Relaxed structures: Ag(001) on Mg-ended KMgF3(001) (cubic perovskite structure)

The metal film is strained to fit the substrate, and the learned potential PET-MAD placed it. DFT then relaxed the substrate's upper half and the film's two nearest planes, with the rest of the film rigid.

The substrate's slab alone (45 F, 15 K and 15 Mg atoms), relaxed in r2SCAN+rVV10:
75
Lattice="3.9621 7.9243 0 -7.9243 3.9621 0 0 0 29.7619" pbc="T T F"
F -1.981 1.981 5.5
F -5.943 5.943 5.5
F -1.981 5.943 5.5
F 1.981 5.943 5.5
F -1.981 9.905 5.5
K 0 0 5.567
K -3.962 3.962 5.567
K 0 3.962 5.567
K -3.962 7.924 5.567
K 0 7.924 5.567
F -3.962 1.981 7.494
Mg -1.981 1.981 7.466
F 0 1.981 7.494
F -5.943 3.962 7.494
F -1.981 3.962 7.494
F 1.981 3.962 7.494
Mg -5.943 5.943 7.466
F -3.962 5.943 7.494
Mg -1.981 5.943 7.466
F 0 5.943 7.494
Mg 1.981 5.943 7.466
F -1.981 7.924 7.494
F 1.981 7.924 7.494
F -3.962 9.905 7.494
Mg -1.981 9.905 7.466
K 0 0 9.465
F -1.981 1.981 9.465
K -3.962 3.962 9.465
K 0 3.962 9.465
F -5.943 5.943 9.465
F -1.981 5.943 9.465
F 1.981 5.943 9.465
K -3.962 7.924 9.465
K 0 7.924 9.465
F -1.981 9.905 9.465
Mg -1.981 1.981 11.44
Mg -5.943 5.943 11.44
Mg -1.981 5.943 11.44
Mg 1.981 5.943 11.44
Mg -1.981 9.905 11.44
F -3.962 1.981 11.457
F 0 1.981 11.457
F -5.943 3.962 11.457
F -1.981 3.962 11.457
F 1.981 3.962 11.457
F -3.962 5.943 11.457
F 0 5.943 11.457
F -1.981 7.924 11.457
F 1.981 7.924 11.457
F -3.962 9.905 11.457
F -1.981 1.981 13.423
F -5.943 5.943 13.423
F -1.981 5.943 13.423
F 1.981 5.943 13.423
F -1.981 9.905 13.423
K 0 0 13.481
K -3.962 3.962 13.481
K 0 3.962 13.481
K -3.962 7.924 13.481
K 0 7.924 13.481
Mg -1.981 1.981 15.359
Mg -5.943 5.943 15.359
Mg -1.981 5.943 15.359
Mg 1.981 5.943 15.359
Mg -1.981 9.905 15.359
F -3.962 1.981 15.472
F 0 1.981 15.472
F -5.943 3.962 15.472
F -1.981 3.962 15.472
F 1.981 3.962 15.472
F -3.962 5.943 15.472
F 0 5.943 15.472
F -1.981 7.924 15.472
F 1.981 7.924 15.472
F -3.962 9.905 15.472

The strained film alone (36 Ag atoms), relaxed in r2SCAN+rVV10:
36
Lattice="3.9621 7.9243 0 -7.9243 3.9621 0 0 0 29.7619" pbc="T T F"
Ag -0.492 1.933 17.878
Ag -3.134 3.254 17.878
Ag -5.775 4.575 17.878
Ag 0.829 4.575 17.878
Ag -1.813 5.896 17.878
Ag -4.454 7.216 17.878
Ag 2.149 7.216 17.878
Ag -0.492 8.537 17.878
Ag -3.134 9.858 17.878
Ag -2.473 1.273 19.815
Ag -5.114 2.594 19.815
Ag -7.756 3.915 19.815
Ag -1.152 3.915 19.815
Ag -3.794 5.235 19.815
Ag -6.435 6.556 19.815
Ag 0.169 6.556 19.815
Ag -2.473 7.877 19.815
Ag -5.114 9.198 19.815
Ag -0.49 1.935 21.796
Ag -3.132 3.256 21.796
Ag -5.773 4.577 21.796
Ag 0.83 4.577 21.796
Ag -1.811 5.897 21.796
Ag -4.452 7.218 21.796
Ag 2.151 7.218 21.796
Ag -0.49 8.539 21.796
Ag -3.132 9.859 21.796
Ag -2.471 1.275 23.834
Ag -5.113 2.596 23.834
Ag -7.754 3.916 23.834
Ag -1.151 3.916 23.834
Ag -3.792 5.237 23.834
Ag -6.434 6.558 23.834
Ag 0.17 6.558 23.834
Ag -2.471 7.878 23.834
Ag -5.113 9.199 23.834
